Relaxed crystal structures

Ge3Te2Se (P-3m1), relaxed in r2SCAN+rVV10:
{"group": "P-3m1", "cell": {"a": 4.118, "c": 10.044}, "sites": [["Ge", "1a", 0, 0, 0], ["Ge", "2d", "1/3", "2/3", 0.3473], ["Te", "2d", "1/3", "2/3", 0.8261], ["Se", "1b", 0, 0, 0.5]]}

GeSe2 (Fdd2), relaxed in r2SCAN+rVV10:
{"group": "Fdd2", "cell": {"a": 12.382, "b": 23.671, "c": 7.163}, "sites": [["Ge", "8a", 0, 0, 0], ["Ge", "16b", 0.1235, 0.1383, -0.0163], ["Se", "16b", 0.0484, 0.0746, 0.2051], ["Se", "16b", 0.0579, 0.1288, 0.6748], ["Se", "16b", 0.0866, 0.2306, 0.0891]]}

Cd2TeSe (P-4m2), relaxed in r2SCAN+rVV10:
{"group": "P-4m2", "cell": {"a": 4.47, "c": 6.284}, "sites": [["Cd", "2g", 0, 0.5, 0.2679], ["Te", "1a", 0, 0, 0], ["Se", "1c", 0.5, 0.5, 0.5]]}

Cd4GeSe6 (Cc), relaxed in r2SCAN+rVV10:
{"group": "Cc", "cell": {"a": 12.893, "b": 7.439, "c": 12.89, "beta": 109.88}, "sites": [["Cd", "4a", 0, 0.0755, 0], ["Cd", "4a", 0.1323, 0.2993, 0.3418], ["Cd", "4a", 0.3142, 0.3891, 0.6925], ["Cd", "4a", 0.3423, 0.1061, 0.0075], ["Ge", "4a", 0.066, 0.2315, 0.7558], ["Se", "4a", 0.1074, 0.4852, 0.6684], ["Se", "4a", 0.1442, 0.2818, 0.9456], ["Se", "4a", 0.1452, 0.0178, 0.2041], ["Se", "4a", 0.3215, 0.2476, 0.5064], ["Se", "4a", 0.3749, 0.2588, 0.2064], ["Se", "4a", 0.4473, 0.2708, 0.8859]]}
